Relaxed point defects in Ga5O8H (P63mc)

Each is one defect in a periodic cell, named by the atoms that it adds and removes. Nearby atoms may have rearranged, and its site needn't be the most stable one. Unless it was free, the lattice is the bulk crystal's, which may come from another functional.

Zn in place of one Ga atom (Ga29H6O48Zn, charge -1), relaxed in r2SCAN:
84
Lattice="-8.7366 -5.0441 0 0 -10.0881 0 -5.8244 0 9.063" pbc="T T T"
Zn -8.731 -11.766 0.018
O -7.063 -12.727 0.41
O -2.932 -9.948 0.389
O -8.727 -9.842 0.411
O -4.255 -7.652 0.386
O -1.664 -7.684 0.405
O -7.406 -7.608 0.386
O -5.794 -4.904 0.389
O -4.469 -2.609 0.386
O -1.318 -2.564 0.388
O -5.824 -10.088 0.509
O -8.72 -5.026 0.509
O -2.889 -5.043 0.508
Ga -5.823 -11.77 1.605
Ga -4.379 -9.254 1.624
Ga -7.279 -9.246 1.608
Ga -1.447 -9.232 1.602
Ga -8.726 -6.701 1.617
Ga -2.896 -6.725 1.606
Ga -7.271 -4.187 1.617
Ga -4.341 -4.208 1.615
Ga -1.438 -4.204 1.611
O -5.828 -8.412 2.546
O -8.73 -13.47 2.575
O -10.214 -10.907 2.585
O -7.233 -10.903 2.591
O -4.381 -10.926 2.555
O -8.728 -8.382 2.645
O -2.92 -8.414 2.642
O -10.169 -5.858 2.553
O -7.287 -5.858 2.562
O -4.336 -5.879 2.552
O -5.795 -3.366 2.645
O -2.891 -3.375 2.553
Ga -8.729 -11.763 3.453
Ga -5.817 -6.719 3.463
Ga -2.904 -1.676 3.454
H -5.899 -10.14 4.061
H -2.866 -5.082 4.06
H -8.72 -5.018 4.06
Ga -11.643 -13.45 4.525
Ga -8.734 -8.403 4.527
Ga -5.818 -3.358 4.53
O -10.056 -12.53 4.916
O -7.413 -12.535 4.92
O -8.739 -10.241 4.917
O -10.327 -7.486 4.915
O -7.151 -7.486 4.903
O -4.494 -7.496 4.907
O -11.652 -5.2 4.915
O -5.824 -5.19 4.905
O -4.227 -2.44 4.912
O -11.648 -10.092 5.04
O -5.834 -10.091 5.039
O -8.734 -5.04 5.04
Ga -11.649 -8.415 6.144
Ga -10.188 -5.877 6.147
Ga -8.744 -3.372 6.148
Ga -4.382 -0.84 6.145
Ga -10.203 -10.922 6.151
Ga -7.274 -10.927 6.155
Ga -5.834 -8.403 6.156
Ga -7.28 -5.884 6.161
Ga -4.373 -5.889 6.161
O -13.143 -14.317 7.102
O -11.648 -11.755 7.087
O -10.208 -9.252 7.09
O -7.283 -9.257 7.077
O -13.095 -9.249 7.075
O -8.749 -6.704 7.084
O -5.829 -6.726 7.103
O -10.207 -4.201 7.069
O -7.314 -4.213 7.104
O -5.828 -1.687 7.075
O -8.741 -11.77 7.159
O -11.652 -6.725 7.156
Ga -11.667 -13.447 8.022
Ga -8.729 -8.396 8.022
Ga -5.825 -3.376 8.023
H -11.638 -10.088 8.593
H -5.749 -10.022 8.594
H -8.658 -5.049 8.592
Ga -8.73 -11.767 9.054
Ga -11.641 -6.723 9.05

Zn in place of one Ga atom (Ga29H6O48Zn, charge +1), loosely relaxed in r2SCAN:
84
Lattice="-8.7366 -5.0441 0 0 -10.0881 0 -5.8244 0 9.063" pbc="T T T"
O -6.954 -12.74 0.4
O -2.793 -9.826 0.397
O -8.688 -9.746 0.394
O -7.329 -7.556 0.417
O -4.099 -7.603 0.417
O -5.763 -4.903 0.402
O -4.388 -2.579 0.403
O -1.312 -2.539 0.393
O -5.737 -10.039 0.506
O -2.917 -5.067 0.541
O -8.72 -5.032 0.535
Zn -8.567 -11.671 0.732
Ga -5.754 -11.762 1.585
Ga -7.233 -9.198 1.582
Ga -4.341 -9.235 1.637
Ga -8.691 -6.722 1.609
Ga -7.24 -4.193 1.584
Ga -4.348 -4.175 1.617
Ga -1.43 -4.181 1.556
Ga -1.439 -9.39 1.756
Ga -3.039 -6.644 1.778
O -10.113 -11.03 2.338
O -8.779 -13.339 2.355
O -7.286 -10.94 2.465
O -4.332 -10.922 2.543
O -8.712 -8.394 2.636
O -5.793 -8.409 2.582
O -2.871 -8.382 2.649
O -10.176 -5.968 2.602
O -4.442 -5.839 2.639
O -7.37 -5.788 2.668
O -2.872 -3.505 2.652
O -5.798 -3.362 2.667
Ga -8.74 -11.768 3.508
Ga -5.904 -6.727 3.522
Ga -2.931 -1.748 3.493
H -5.773 -10.071 4.039
H -8.506 -5.209 4.063
H -2.931 -4.709 4.058
Ga -8.756 -8.415 4.508
Ga -11.677 -13.452 4.595
Ga -5.832 -3.394 4.551
O -7.454 -12.576 4.879
O -10.076 -12.529 4.878
O -8.795 -10.269 4.856
O -10.357 -7.528 4.93
O -7.182 -7.49 4.923
O -11.708 -5.209 4.906
O -4.247 -2.468 4.918
O -5.842 -10.123 5.014
O -11.657 -10.048 5.01
O -4.556 -7.499 4.992
O -5.869 -5.237 5.02
O -8.75 -5.059 5.012
Ga -7.298 -10.992 6.096
Ga -10.221 -10.925 6.13
Ga -10.252 -5.876 6.088
Ga -4.34 -5.852 6.109
Ga -5.893 -8.483 6.162
Ga -11.675 -8.422 6.189
Ga -7.387 -5.891 6.215
Ga -8.784 -3.392 6.151
Ga -4.417 -0.866 6.163
O -11.688 -11.778 7.022
O -7.394 -9.336 6.954
O -10.281 -4.194 7.006
O -5.869 -1.736 7.041
O -13.209 -14.356 7.141
O -8.773 -11.775 7.136
O -13.136 -9.279 7.079
O -8.879 -6.707 7.064
O -7.381 -4.224 7.132
O -10.281 -9.306 7.171
O -11.677 -6.738 7.162
O -6.164 -6.929 7.353
Ga -8.743 -8.407 7.907
Ga -11.701 -13.45 7.996
Ga -5.86 -3.396 8.003
H -11.451 -9.968 8.591
H -5.725 -9.987 8.621
O -6.919 -7.4 8.555
H -8.704 -5.147 8.626
Ga -8.685 -11.701 9.019
Ga -11.561 -6.707 9.036

Zn in place of one Ga atom (Ga29H6O48Zn, atomic moments summing to 0.9 μB), relaxed in r2SCAN:
84
Lattice="-8.7366 -5.0441 0 0 -10.0881 0 -5.8244 0 9.063" pbc="T T T"
Zn -8.735 -11.762 0.003
O -7.069 -12.725 0.4
O -2.933 -9.946 0.382
O -8.729 -9.839 0.402
O -1.662 -7.683 0.396
O -7.406 -7.608 0.381
O -4.259 -7.648 0.38
O -5.795 -4.902 0.384
O -4.468 -2.608 0.38
O -1.324 -2.563 0.383
O -5.826 -10.089 0.506
O -8.724 -5.03 0.507
O -2.894 -5.044 0.507
Ga -5.825 -11.773 1.585
Ga -7.279 -9.24 1.6
Ga -4.38 -9.247 1.613
Ga -1.446 -9.227 1.595
Ga -8.729 -6.705 1.602
Ga -2.899 -6.729 1.586
Ga -7.275 -4.181 1.605
Ga -4.341 -4.203 1.61
Ga -1.442 -4.196 1.6
O -4.377 -10.931 2.543
O -7.279 -5.864 2.549
O -8.73 -13.477 2.576
O -10.206 -10.914 2.566
O -7.239 -10.907 2.578
O -8.73 -8.381 2.632
O -5.827 -8.422 2.552
O -2.921 -8.412 2.63
O -10.17 -5.86 2.551
O -4.334 -5.882 2.551
O -5.797 -3.365 2.631
O -2.892 -3.382 2.557
Ga -8.727 -11.774 3.457
Ga -5.815 -6.73 3.47
Ga -2.902 -1.685 3.46
H -5.886 -10.097 4.058
H -8.737 -4.998 4.058
H -2.893 -5.048 4.059
Ga -8.734 -8.406 4.512
Ga -2.908 -8.408 4.509
Ga -5.818 -3.36 4.511
O -10.06 -12.53 4.91
O -7.407 -12.533 4.911
O -8.738 -10.242 4.908
O -10.323 -7.486 4.908
O -7.154 -7.487 4.897
O -4.49 -7.495 4.901
O -11.651 -5.199 4.909
O -5.821 -5.189 4.898
O -4.232 -2.44 4.908
O -11.648 -10.085 5.039
O -5.831 -10.083 5.037
O -8.736 -5.034 5.038
Ga -10.2 -10.923 6.14
Ga -7.271 -10.928 6.142
Ga -11.646 -8.407 6.13
Ga -5.828 -8.397 6.143
Ga -10.187 -5.879 6.137
Ga -7.278 -5.884 6.149
Ga -8.738 -3.363 6.134
Ga -4.38 -0.84 6.137
Ga -4.372 -5.89 6.15
O -13.135 -14.311 7.094
O -8.739 -11.767 7.147
O -11.646 -11.744 7.087
O -7.283 -9.252 7.072
O -13.09 -9.245 7.076
O -10.202 -9.245 7.08
O -11.651 -6.723 7.146
O -8.746 -6.696 7.083
O -5.828 -6.724 7.092
O -10.202 -4.196 7.068
O -7.308 -4.206 7.092
O -5.826 -1.675 7.078
Ga -11.667 -13.435 8.025
Ga -8.73 -8.385 8.025
Ga -5.827 -3.363 8.026
H -11.658 -10.107 8.59
H -5.763 -10.05 8.592
H -8.679 -5.06 8.591
Ga -8.733 -11.763 9.038
Ga -11.645 -6.719 9.037
